Relaxed point defects in Ca2ZrHfO6 (P21/c)

Each is one defect in a periodic cell, named by the atoms that it adds and removes. Nearby atoms may have rearranged, and its site needn't be the most stable one. Unless it was free, the lattice is the bulk crystal's, which may come from another functional.

One O vacancy (Ca16Hf8O47Zr8), relaxed in r2SCAN:
79
Lattice="0 11.1328 0 -7.9857 -5.5664 -5.748 -7.9977 16.6992 5.7562" pbc="T T T"
O -8.448 -1.665 -4.595
O -8.438 3.909 -4.593
O -7.531 1.108 -4.019
Ca -10.015 5.491 -3.158
Ca -10.01 11.065 -3.162
O -5.981 3.378 -3.089
O -5.999 8.905 -3.129
Zr -7.988 2.792 -2.866
Hf -3.992 2.787 -2.865
Zr -8 8.362 -2.887
O -10.001 2.197 -2.653
O -10.001 7.768 -2.652
Ca -5.979 0.07 -2.59
Ca -5.957 5.652 -2.575
O -8.484 4.443 -1.697
O -3.548 4.46 -1.711
O -11.555 10.019 -1.704
O -8.467 10.041 -1.723
O -3.569 10.026 -1.721
O -11.564 15.582 -1.701
O -4.447 1.67 -1.162
O -12.427 7.248 -1.16
O -7.519 7.222 -1.203
O -4.441 7.241 -1.164
O -12.427 12.795 -1.169
O -7.536 12.817 -1.146
Ca -1.989 2.846 -0.272
Ca -10.02 8.437 -0.296
Ca -2.009 8.437 -0.293
Ca -10.005 13.994 -0.295
O -5.985 4.978 -0.23
O -5.99 10.532 -0.237
O -13.991 10.558 -0.202
O -13.981 16.148 -0.223
Zr -0.007 0.012 0.002
Zr -7.997 5.563 -0.004
Hf -3.996 5.568 -0.001
Zr -0.009 5.587 -0.003
Hf -11.993 11.136 0.009
Zr -7.995 11.133 0.004
Hf -4.007 11.132 -0.001
Hf -11.987 16.713 0.003
O -2.015 6.173 0.231
O -10.005 11.721 0.231
O -2.012 11.706 0.22
O -10.002 17.303 0.231
Ca -5.993 8.263 0.29
Ca -5.989 13.845 0.291
Ca -13.942 13.884 0.256
Ca -13.969 19.415 0.311
O -8.455 9.44 1.144
O -8.453 15.015 1.146
O -3.562 9.461 1.16
O -11.56 15.032 1.164
O -3.55 15.033 1.164
O -11.558 20.59 1.168
O -4.45 6.678 1.71
O -12.405 12.235 1.728
O -7.546 12.229 1.734
O -4.447 12.246 1.71
O -12.431 17.816 1.722
O -7.536 17.808 1.717
O -5.989 14.513 2.643
Ca -10.015 16.631 2.584
Ca -10.01 22.203 2.585
O -5.991 20.073 2.652
Hf -4.001 8.348 2.869
Hf -11.991 13.915 2.878
Zr -7.997 13.927 2.879
Hf -4.004 13.921 2.871
Zr -8.001 19.488 2.878
O -10.007 13.337 3.113
O -10.005 18.896 3.121
Ca -5.991 11.208 3.172
Ca -5.994 16.78 3.171
O -8.455 15.624 4.003
O -8.444 21.187 4.02
O -7.548 18.396 4.616
O -7.553 23.983 4.62
